Relaxed structures: Na3LuCl6

In Na3LuCl6, every Lu atom was replaced by Sc, In or La. Each began in the structure of Na3LuCl6, and the atoms and the lattice relaxed within its symmetry.

Na3LuCl6 (R3), relaxed in PBEsol (VASP):
{"group": "R3", "cell": {"a": 6.899, "c": 18.429}, "sites": [["Cl", "9b", 0.0084, 0.7112, 0.3962], ["Cl", "9b", 0.0375, 0.3345, 0.901], ["Lu", "3a", 0, 0, 0.3085], ["Na", "3a", 0, 0, 0.0009], ["Na", "3a", 0, 0, 0.5084], ["Na", "3a", 0, 0, 0.8001]]}

Na3LuCl6 (R3), relaxed in PBEsol+SOC (our DFT code):
{"group": "R3", "cell": {"a": 6.899, "c": 18.436}, "sites": [["Cl", "9b", 0.0086, 0.7116, 0.396], ["Cl", "9b", 0.0381, 0.3351, 0.9011], ["Lu", "3a", 0, 0, 0.3085], ["Na", "3a", 0, 0, 0.0009], ["Na", "3a", 0, 0, 0.5084], ["Na", "3a", 0, 0, 0.8001]]}

Na3ScCl6 (R3), relaxed in PBEsol (VASP):
{"group": "R3", "cell": {"a": 6.828, "c": 18.117}, "sites": [["Cl", "9b", 0.0121, 0.383, 0.4317], ["Cl", "9b", 0.0526, 0.6814, 0.2727], ["Na", "3a", 0, 0, 0.199], ["Na", "3a", 0, 0, 0.4896], ["Na", "3a", 0, 0, 0.9982], ["Sc", "3a", 0, 0, 0.6905]]}

Na3ScCl6 (R3), relaxed in r2SCAN (our DFT code):
{"group": "R3", "cell": {"a": 6.829, "c": 18.262}, "sites": [["Cl", "9b", 0.0114, 0.3795, 0.4314], ["Cl", "9b", 0.0498, 0.6802, 0.2725], ["Na", "3a", 0, 0, 0.1982], ["Na", "3a", 0, 0, 0.4911], ["Na", "3a", 0, 0, 0.9994], ["Sc", "3a", 0, 0, 0.6901]]}

Na3ScCl6 (R3), relaxed in PBEsol+SOC (our DFT code):
{"group": "R3", "cell": {"a": 6.829, "c": 18.126}, "sites": [["Cl", "9b", 0.0123, 0.3832, 0.4316], ["Cl", "9b", 0.0529, 0.6815, 0.2728], ["Na", "3a", 0, 0, 0.1991], ["Na", "3a", 0, 0, 0.4896], ["Na", "3a", 0, 0, 0.9981], ["Sc", "3a", 0, 0, 0.6905]]}

Na3InCl6 (R3), relaxed in PBEsol (VASP):
{"group": "R3", "cell": {"a": 6.872, "c": 18.214}, "sites": [["Cl", "9b", 0.0081, 0.3784, 0.4321], ["Cl", "9b", 0.0475, 0.6763, 0.2711], ["In", "3a", 0, 0, 0.6908], ["Na", "3a", 0, 0, 0.2009], ["Na", "3a", 0, 0, 0.4904], ["Na", "3a", 0, 0, 0.9991]]}

Na3InCl6 (R3), relaxed in r2SCAN (our DFT code):
{"group": "R3", "cell": {"a": 6.862, "c": 18.349}, "sites": [["Cl", "9b", 0.0083, 0.3758, 0.4317], ["Cl", "9b", 0.0455, 0.6765, 0.2712], ["In", "3a", 0, 0, 0.6904], ["Na", "3a", 0, 0, 0.0001], ["Na", "3a", 0, 0, 0.1996], ["Na", "3a", 0, 0, 0.4919]]}

Na3InCl6 (R3), relaxed in PBEsol+SOC (our DFT code):
{"group": "R3", "cell": {"a": 6.875, "c": 18.226}, "sites": [["Cl", "9b", 0.0094, 0.7142, 0.3956], ["Cl", "9b", 0.045, 0.3414, 0.9014], ["In", "3a", 0, 0, 0.3092], ["Na", "3a", 0, 0, 0.0009], ["Na", "3a", 0, 0, 0.5096], ["Na", "3a", 0, 0, 0.7988]]}

Na3LaCl6 (R3), relaxed in PBEsol (VASP):
{"group": "R3", "cell": {"a": 7.058, "c": 18.845}, "sites": [["Cl", "9b", 0.0022, 0.7026, 0.6002], ["Cl", "9b", 0.0328, 0.3598, 0.7659], ["La", "3a", 0, 0, 0.6968], ["Na", "3a", 0, 0, 0.2015], ["Na", "3a", 0, 0, 0.4958], ["Na", "3a", 0, 0, 0.9985]]}

Na3LaCl6 (R3), relaxed in r2SCAN (our DFT code):
{"group": "R3", "cell": {"a": 7.07, "c": 19.01}, "sites": [["Cl", "9b", 0.0017, 0.3053, 0.9008], ["Cl", "9b", 0.0333, 0.6699, 0.0668], ["La", "3a", 0, 0, 0.3033], ["Na", "3a", 0, 0, 0.0007], ["Na", "3a", 0, 0, 0.5029], ["Na", "3a", 0, 0, 0.7996]]}

Na3LaCl6 (R3), relaxed in PBEsol+SOC (our DFT code):
{"group": "R3", "cell": {"a": 7.062, "c": 18.864}, "sites": [["Cl", "9b", 0.0061, 0.3067, 0.9008], ["Cl", "9b", 0.0359, 0.6687, 0.0665], ["La", "3a", 0, 0, 0.3032], ["Na", "3a", 0, 0, 0.0016], ["Na", "3a", 0, 0, 0.5042], ["Na", "3a", 0, 0, 0.7986]]}

Na3ScCl6 (R3), held on the lattice of Na3LuCl6, relaxed in HSE06 (our DFT code):
{"group": "R3", "cell": {"a": 6.963, "c": 18.731}, "sites": [["Cl", "9b", 0.0157, 0.3845, 0.4295], ["Cl", "9b", 0.0553, 0.6803, 0.2738], ["Na", "3a", 0, 0, 0.2008], ["Na", "3a", 0, 0, 0.4908], ["Na", "3a", 0, 0, 0.9991], ["Sc", "3a", 0, 0, 0.69]]}

Na3ScCl6 (R3), held on the lattice of Na3LuCl6, relaxed in PBEsol (VASP):
{"group": "R3", "cell": {"a": 6.899, "c": 18.428}, "sites": [["Cl", "9b", 0.0152, 0.7219, 0.3932], ["Cl", "9b", 0.0518, 0.3472, 0.9027], ["Na", "3a", 0, 0, 0.0017], ["Na", "3a", 0, 0, 0.5096], ["Na", "3a", 0, 0, 0.8005], ["Sc", "3a", 0, 0, 0.3097]]}

Na3ScCl6 (R3), held on the lattice of Na3LuCl6, relaxed in r2SCAN (our DFT code):
{"group": "R3", "cell": {"a": 6.898, "c": 18.567}, "sites": [["Cl", "9b", 0.0131, 0.3817, 0.4304], ["Cl", "9b", 0.0523, 0.6807, 0.2732], ["Na", "3a", 0, 0, 0.1988], ["Na", "3a", 0, 0, 0.4916], ["Na", "3a", 0, 0, 0.9995], ["Sc", "3a", 0, 0, 0.69]]}

Na3ScCl6 (R3), held on the lattice of Na3LuCl6, relaxed in PBEsol+SOC (our DFT code):
{"group": "R3", "cell": {"a": 6.899, "c": 18.435}, "sites": [["Cl", "9b", 0.0151, 0.722, 0.3932], ["Cl", "9b", 0.0519, 0.3475, 0.9028], ["Na", "3a", 0, 0, 0.0017], ["Na", "3a", 0, 0, 0.5096], ["Na", "3a", 0, 0, 0.8003], ["Sc", "3a", 0, 0, 0.3097]]}
